Relaxed structures from a DFT study of SiI adsorbed on Si-terminated NbSi2(10-12)

They can include metastable forms and reference structures, such as a clean host or a free molecule. Learned potentials proposed many of the starting structures, and made any amorphous part.

A slab (INb27Si61), relaxed in rev-vdW-DF2 with the first 45 atoms held:
89
Lattice="14.3393 0 0 -4.658 10.7008 0 0 0 25" pbc="T T F"
Si 10.837 1.617 6
Si 6.56 2.243 6.037
Si -0.275 5.184 6
Si 9.787 5.81 6.037
Si 2.952 8.751 6
Si -1.325 9.377 6.037
Si 13.782 0.504 6.487
Si 2.67 4.071 6.487
Si 5.897 7.638 6.487
Nb 8.364 0.541 6.881
Si 4.105 1.081 6.863
Nb 11.592 4.108 6.881
Si 7.332 4.648 6.863
Nb 0.479 7.674 6.881
Si 10.559 8.215 6.863
Nb 0.284 2.986 7.313
Nb 3.511 6.553 7.313
Nb 6.738 10.12 7.313
Nb 1.702 0.082 7.744
Nb 4.929 3.648 7.744
Nb 8.156 7.215 7.744
Si 9.119 3.031 7.763
Si -1.993 6.598 7.763
Si 1.234 10.165 7.763
Si 12.238 1.901 8.138
Si 1.126 5.468 8.138
Si 4.353 9.035 8.138
Si 6.803 2.023 8.588
Si 2.526 2.649 8.626
Si 10.03 5.59 8.588
Si 5.753 6.216 8.626
Si -1.082 9.157 8.588
Si 8.981 9.783 8.626
Si 9.748 0.911 9.076
Si -1.364 4.478 9.076
Si 1.863 8.045 9.076
Nb 4.331 0.947 9.47
Si 0.071 1.487 9.451
Nb 7.558 4.514 9.47
Si 3.298 5.054 9.451
Nb 10.785 8.081 9.47
Si 6.525 8.621 9.451
Nb 10.589 3.393 9.901
Nb -0.523 6.96 9.901
Nb 2.704 10.526 9.901
Nb 11.996 0.491 10.303
Si 5.105 3.438 10.316
Nb 0.904 4.055 10.341
Si 8.308 6.992 10.318
Nb 4.121 7.623 10.31
Si -2.805 10.562 10.323
Si 8.225 2.302 10.712
Si 11.449 5.872 10.711
Si 0.352 9.429 10.702
Si 2.787 2.446 11.175
Si 12.834 3.071 11.18
Si 1.709 6.636 11.188
Si 9.183 9.569 11.234
Si 4.949 10.196 11.175
Si 5.958 5.999 11.258
Si 5.713 1.298 11.711
Si 8.936 4.899 11.705
Si -2.18 8.464 11.708
Nb 3.538 4.977 12.032
Nb 6.761 8.516 12.043
Nb 0.334 1.387 12.055
Si 10.471 1.902 12.21
Si -0.687 5.486 12.221
Si 2.58 9.042 12.216
Nb 3.329 0.219 12.414
Nb 6.597 3.764 12.414
Nb 9.798 7.339 12.399
Si 12.305 0.227 12.939
Nb 7.957 0.888 12.867
Nb 11.191 4.452 12.864
Si 4.37 7.386 12.947
Nb 0.074 8.031 12.864
Si 1.16 3.933 12.969
Si 4.257 2.7 13.197
Si 7.416 6.193 13.22
Si -3.73 9.72 13.227
Si 12.82 2.612 13.586
Si 8.923 3.289 13.592
Si 1.77 6.275 13.617
Si -2.204 6.871 13.613
Si 4.932 9.752 13.575
Si 1.033 10.413 13.608
Si 2.119 1.974 14.016
I 1.539 1.867 16.424

A slab (INb27Si61), relaxed in rev-vdW-DF2 with the first 45 atoms held:
89
Lattice="14.3393 0 0 -4.658 10.7008 0 0 0 25" pbc="T T F"
Si 10.837 1.617 6
Si 6.56 2.243 6.037
Si -0.275 5.184 6
Si 9.787 5.81 6.037
Si 2.952 8.751 6
Si -1.325 9.377 6.037
Si 13.782 0.504 6.487
Si 2.67 4.071 6.487
Si 5.897 7.638 6.487
Nb 8.364 0.541 6.881
Si 4.105 1.081 6.863
Nb 11.592 4.108 6.881
Si 7.332 4.648 6.863
Nb 0.479 7.674 6.881
Si 10.559 8.215 6.863
Nb 0.284 2.986 7.313
Nb 3.511 6.553 7.313
Nb 6.738 10.12 7.313
Nb 1.702 0.082 7.744
Nb 4.929 3.648 7.744
Nb 8.156 7.215 7.744
Si 9.119 3.031 7.763
Si -1.993 6.598 7.763
Si 1.234 10.165 7.763
Si 12.238 1.901 8.138
Si 1.126 5.468 8.138
Si 4.353 9.035 8.138
Si 6.803 2.023 8.588
Si 2.526 2.649 8.626
Si 10.03 5.59 8.588
Si 5.753 6.216 8.626
Si -1.082 9.157 8.588
Si 8.981 9.783 8.626
Si 9.748 0.911 9.076
Si -1.364 4.478 9.076
Si 1.863 8.045 9.076
Nb 4.331 0.947 9.47
Si 0.071 1.487 9.451
Nb 7.558 4.514 9.47
Si 3.298 5.054 9.451
Nb 10.785 8.081 9.47
Si 6.525 8.621 9.451
Nb 10.589 3.393 9.901
Nb -0.523 6.96 9.901
Nb 2.704 10.526 9.901
Nb 12.006 0.494 10.311
Si 5.083 3.432 10.324
Nb 0.89 4.068 10.309
Si 8.316 6.991 10.321
Nb 4.12 7.619 10.303
Si -2.806 10.557 10.325
Si 8.221 2.305 10.715
Si 11.444 5.874 10.711
Si 0.333 9.426 10.708
Si 2.71 2.425 11.219
Si 12.834 3.067 11.176
Si 1.718 6.633 11.182
Si 4.962 10.173 11.152
Si 5.954 6.002 11.261
Si 9.179 9.563 11.25
Si 5.717 1.315 11.635
Si 8.932 4.885 11.711
Si -2.176 8.466 11.712
Nb 0.308 1.385 12.039
Nb 3.531 4.952 12.025
Nb 6.768 8.508 12.046
Si 10.459 1.891 12.194
Si -0.659 5.469 12.213
Si 2.609 9.031 12.223
Nb 3.357 0.224 12.409
Nb 6.581 3.75 12.439
Nb 9.815 7.336 12.406
Si 12.263 0.25 12.945
Nb 7.971 0.896 12.865
Nb 11.195 4.454 12.865
Nb 0.078 8.014 12.869
Si 1.129 3.801 12.951
Si 4.398 7.346 12.953
Si 4.217 2.713 13.204
Si 7.44 6.197 13.213
Si -3.696 9.776 13.207
Si 12.828 2.622 13.579
Si 8.964 3.302 13.633
Si 1.685 6.159 13.584
Si -2.188 6.864 13.611
Si 4.978 9.776 13.559
Si 0.993 10.391 13.558
Si 6.129 1.963 14.477
I 6.238 2.293 16.927

A slab (INb27Si61), relaxed in rev-vdW-DF2 with the first 45 atoms held:
89
Lattice="14.3393 0 0 -4.658 10.7008 0 0 0 25" pbc="T T F"
Si 10.837 1.617 6
Si 6.56 2.243 6.037
Si -0.275 5.184 6
Si 9.787 5.81 6.037
Si 2.952 8.751 6
Si -1.325 9.377 6.037
Si 13.782 0.504 6.487
Si 2.67 4.071 6.487
Si 5.897 7.638 6.487
Nb 8.364 0.541 6.881
Si 4.105 1.081 6.863
Nb 11.592 4.108 6.881
Si 7.332 4.648 6.863
Nb 0.479 7.674 6.881
Si 10.559 8.215 6.863
Nb 0.284 2.986 7.313
Nb 3.511 6.553 7.313
Nb 6.738 10.12 7.313
Nb 1.702 0.082 7.744
Nb 4.929 3.648 7.744
Nb 8.156 7.215 7.744
Si 9.119 3.031 7.763
Si -1.993 6.598 7.763
Si 1.234 10.165 7.763
Si 12.238 1.901 8.138
Si 1.126 5.468 8.138
Si 4.353 9.035 8.138
Si 6.803 2.023 8.588
Si 2.526 2.649 8.626
Si 10.03 5.59 8.588
Si 5.753 6.216 8.626
Si -1.082 9.157 8.588
Si 8.981 9.783 8.626
Si 9.748 0.911 9.076
Si -1.364 4.478 9.076
Si 1.863 8.045 9.076
Nb 4.331 0.947 9.47
Si 0.071 1.487 9.451
Nb 7.558 4.514 9.47
Si 3.298 5.054 9.451
Nb 10.785 8.081 9.47
Si 6.525 8.621 9.451
Nb 10.589 3.393 9.901
Nb -0.523 6.96 9.901
Nb 2.704 10.526 9.901
Nb 12.011 0.489 10.303
Si 5.076 3.426 10.316
Nb 0.884 4.058 10.3
Nb 4.127 7.618 10.335
Si -2.803 10.564 10.327
Si 8.321 7.035 10.377
Si 8.229 2.272 10.701
Si 11.476 5.857 10.71
Si 0.332 9.434 10.705
Si 6.038 6.005 11.118
Si 12.826 3.063 11.166
Si 1.721 6.609 11.167
Si 9.198 9.572 11.227
Si 4.962 10.16 11.17
Si 2.723 2.447 11.274
Si 9.023 4.889 11.491
Si 5.705 1.329 11.706
Si -2.16 8.423 11.689
Nb 0.294 1.401 12.039
Nb 3.577 4.953 12.066
Nb 6.751 8.503 12.12
Si 10.433 1.938 12.156
Si -0.661 5.45 12.218
Si 2.502 9.066 12.175
Nb 3.374 0.207 12.397
Nb 6.579 3.75 12.4
Nb 9.829 7.345 12.484
Si 12.146 0.374 12.923
Nb 7.951 0.851 12.853
Si 1.192 3.858 12.934
Nb 11.162 4.467 12.885
Nb 0.072 8.016 12.862
Si 4.235 7.49 13.012
Si -3.59 9.842 13.119
Si 4.217 2.605 13.234
Si 6.088 6.032 13.499
Si 12.886 2.701 13.582
Si 1.834 6.314 13.589
Si -2.156 6.874 13.63
Si 4.994 9.844 13.606
Si 1.033 10.436 13.631
Si 8.89 3.053 13.74
Si 8.493 5.351 13.737
I 8.305 8.511 14.654
